Relaxed structures: Cmcm CaTi2O4(001) on Fm-3m TaN(100)

2 cells of CaTi2O4(001) on 3 of TaN(100), with [100] along [011]; the film is strained by +1.1% and −4.0% in the plane and +1.7% along its normal. The learned potential PET-MAD placed the film on the substrate, for up to three pairs of terminations. DFT then relaxed up to 6 Å on each side of the interface, with the rest of the substrate held and the rest of the film rigid, and the same atoms of each slab alone.

The interface (6 Ca, 18 N, 24 O, 18 Ta and 12 Ti atoms), relaxed in r2SCAN+rVV10:
78
Lattice="3.1032 0 0 0 9.3095 0 0 0 40.32" pbc="T T F"
N 2.826 3.003 6.673
N 2.826 6.106 6.673
N 2.826 9.209 6.673
Ta 1.272 1.448 7.034
Ta 1.272 4.551 7.034
Ta 1.272 7.654 7.034
Ta 2.865 3.025 8.959
Ta 2.865 6.128 8.959
Ta 2.865 9.231 8.959
N 1.314 1.476 9.21
N 1.314 4.58 9.21
N 1.314 7.683 9.21
N 2.802 3.011 11.214
N 2.802 6.114 11.214
N 2.802 9.217 11.214
Ta 1.259 1.462 11.425
Ta 1.259 4.565 11.425
Ta 1.259 7.668 11.425
Ta 0.046 2.797 13.401
Ta 0.047 5.912 13.377
Ta 0.046 9.072 13.402
N 1.587 7.499 13.644
N 1.584 4.358 13.695
N 1.584 1.288 13.784
N 3.102 5.977 15.614
N 0.011 2.856 15.69
N 3.041 9.107 15.666
Ta 1.474 7.549 15.822
Ta 1.586 4.42 15.907
Ta 1.494 1.341 16.046
Ta 3.006 5.991 17.821
Ta 0.226 9.006 17.935
Ta 2.965 2.933 17.986
N 1.637 7.494 18.003
N 1.426 4.487 18.126
N 1.655 1.284 18.416
O 2.692 3.544 20.03
O 0.513 8.671 20.019
Ti 1.084 4.947 20.214
Ti 2.137 0.649 20.459
O 2.253 6.248 21.197
O 0.676 1.596 21.411
Ti 0.635 7.505 21.645
Ti 2.285 2.854 21.836
O 2.179 8.801 22.119
O 0.786 4.183 22.161
Ca 0.692 0.525 23.58
Ca 2.27 5.283 23.556
O 0.687 7.008 23.598
O 2.278 2.269 23.702
O 0.705 4.236 25.076
O 2.256 8.891 25.076
Ti 2.255 2.873 25.503
Ti 0.703 7.528 25.503
O 0.707 1.712 26.155
O 2.258 6.367 26.155
Ti 2.261 0.557 26.814
Ti 0.709 5.212 26.814
O 2.26 3.846 27.239
O 0.708 8.5 27.239
O 2.26 1.111 28.709
Ca 0.708 2.837 28.708
O 0.708 5.766 28.709
Ca 2.26 7.492 28.708
O 2.262 3.859 30.163
O 0.71 8.514 30.163
Ti 2.264 0.55 30.571
Ti 0.713 5.205 30.571
O 0.71 1.705 31.224
O 2.261 6.359 31.224
Ti 2.261 2.849 31.913
Ti 0.709 7.504 31.913
O 0.708 4.221 32.355
O 2.259 8.875 32.355
Ca 0.71 0.667 33.66
O 2.26 2.217 33.663
Ca 2.262 5.322 33.66
O 0.708 6.872 33.663

The strained slab of Cmcm CaTi2O4(001) alone (6 Ca, 24 O and 12 Ti atoms), relaxed in r2SCAN+rVV10:
42
Lattice="3.1032 0 0 0 9.3095 0 0 0 26.88" pbc="T T F"
O 2.05 3.971 6.622
O 0.498 8.625 6.623
Ti 2.049 0.458 7.182
Ti 0.498 5.112 7.182
O 0.498 1.679 7.755
O 2.05 6.333 7.757
Ti 2.05 2.858 8.279
Ti 0.498 7.512 8.279
O 0.498 4.222 8.823
O 2.05 8.877 8.823
Ca 0.498 0.63 10.226
O 2.05 2.338 10.222
Ca 2.05 5.285 10.226
O 0.498 6.993 10.222
O 0.498 4.267 11.667
O 2.049 8.921 11.667
Ti 2.048 2.904 12.094
Ti 0.496 7.558 12.094
O 0.499 1.743 12.746
O 2.051 6.398 12.746
Ti 2.054 0.588 13.405
Ti 0.502 5.242 13.405
O 2.053 3.876 13.83
O 0.501 8.531 13.83
O 2.053 1.142 15.3
Ca 0.501 2.868 15.299
O 0.501 5.796 15.3
Ca 2.053 7.523 15.299
O 2.055 3.89 16.754
O 0.503 8.544 16.754
Ti 2.058 0.581 17.162
Ti 0.506 5.235 17.162
O 0.503 1.736 17.815
O 2.054 6.39 17.815
Ti 2.054 2.88 18.504
Ti 0.502 7.535 18.504
O 0.501 4.251 18.946
O 2.052 8.906 18.946
Ca 0.503 0.698 20.25
O 2.053 2.248 20.254
Ca 2.055 5.353 20.25
O 0.501 6.902 20.254

The interface (6 Ca, 18 N, 24 O, 18 Ta and 12 Ti atoms), relaxed in r2SCAN+rVV10:
78
Lattice="3.1032 0 0 0 9.3095 0 0 0 40.96" pbc="T T F"
N 2.826 3.003 6.803
N 2.826 6.106 6.803
N 2.826 9.209 6.803
Ta 1.272 1.448 7.164
Ta 1.272 4.551 7.164
Ta 1.272 7.654 7.164
Ta 2.865 3.025 9.089
Ta 2.865 6.128 9.089
Ta 2.865 9.231 9.089
N 1.314 1.476 9.341
N 1.314 4.58 9.341
N 1.314 7.683 9.341
N 2.802 3.011 11.344
N 2.802 6.114 11.344
N 2.802 9.217 11.344
Ta 1.259 1.462 11.555
Ta 1.259 4.565 11.555
Ta 1.259 7.668 11.555
Ta 0.011 0.151 13.517
Ta 0.017 3.2 13.516
Ta 0.013 6.339 13.507
N 1.552 4.755 13.815
N 1.548 7.898 13.825
N 1.553 1.667 13.902
N 3.026 6.279 15.748
N 3.069 0.064 15.838
N 3.014 3.116 15.852
Ta 1.449 4.677 16.011
Ta 1.528 7.839 16.029
Ta 1.474 1.57 16.158
Ta 3.101 6.198 17.868
Ta 0.212 3.286 18.089
Ta 2.877 9.281 18.129
N 1.649 4.778 18.291
N 1.442 7.719 18.261
N 1.545 1.636 18.383
O 0.614 3.605 20.47
O 2.584 8.883 20.471
Ca 2.233 1.974 20.607
Ca 1.026 7.194 20.598
O 2.396 5.792 21.766
O 0.815 1.137 22.055
Ti 0.782 4.419 22.139
Ti 2.408 9.105 22.431
O 2.343 3.321 22.98
O 0.846 7.97 23.06
Ti 2.39 6.758 23.597
Ti 0.805 2.188 23.668
O 0.819 5.415 23.972
O 2.374 0.834 24.121
O 0.821 2.715 25.517
Ca 2.372 4.441 25.516
O 2.372 7.37 25.517
Ca 0.821 9.096 25.516
O 2.373 0.795 26.987
O 0.822 5.45 26.987
Ti 0.823 2.159 27.413
Ti 2.375 6.813 27.413
O 2.371 3.317 28.072
O 0.819 7.971 28.072
Ti 0.817 4.475 28.723
Ti 2.369 9.13 28.723
O 0.818 1.186 29.149
O 2.369 5.841 29.149
Ca 2.369 2.21 30.586
O 0.815 3.921 30.599
Ca 0.818 6.864 30.586
O 2.367 8.576 30.599
O 0.817 1.137 31.988
O 2.369 5.791 31.988
Ti 0.816 4.443 32.53
Ti 2.368 9.097 32.53
O 2.369 3.249 33.068
O 0.818 7.904 33.068
Ti 0.82 2.019 33.622
Ti 2.372 6.673 33.622
O 2.371 0.893 34.194
O 0.819 5.548 34.194

The strained slab of Cmcm CaTi2O4(001) alone (6 Ca, 24 O and 12 Ti atoms), relaxed in r2SCAN+rVV10:
42
Lattice="3.1032 0 0 0 9.3095 0 0 0 26.88" pbc="T T F"
Ca 2.241 2.088 6.553
O 0.69 3.655 6.646
Ca 0.69 6.743 6.553
O 2.242 8.31 6.646
O 0.69 1.022 7.926
O 2.241 5.677 7.926
Ti 0.69 4.294 8.371
Ti 2.241 8.949 8.371
O 2.241 3.19 9.12
O 0.69 7.845 9.12
Ti 0.69 2.001 9.709
Ti 2.241 6.656 9.709
O 2.241 0.679 10.119
O 0.69 5.333 10.119
O 0.69 2.57 11.579
Ca 2.241 4.296 11.578
O 2.241 7.225 11.579
Ca 0.69 8.951 11.578
O 2.242 0.65 13.049
O 0.69 5.305 13.049
Ti 0.692 2.014 13.475
Ti 2.244 6.669 13.475
O 2.24 3.172 14.134
O 0.688 7.826 14.134
Ti 0.686 4.331 14.785
Ti 2.238 8.985 14.785
O 0.687 1.042 15.211
O 2.238 5.696 15.211
Ca 2.238 2.065 16.648
Ca 0.687 6.72 16.648
O 0.684 3.776 16.661
O 2.236 8.431 16.661
O 0.686 0.992 18.05
O 2.238 5.646 18.05
Ti 0.685 4.298 18.592
Ti 2.237 8.953 18.592
O 2.238 3.104 19.129
O 0.687 7.759 19.129
Ti 0.689 1.874 19.683
Ti 2.24 6.529 19.683
O 2.24 0.749 20.256
O 0.688 5.403 20.256
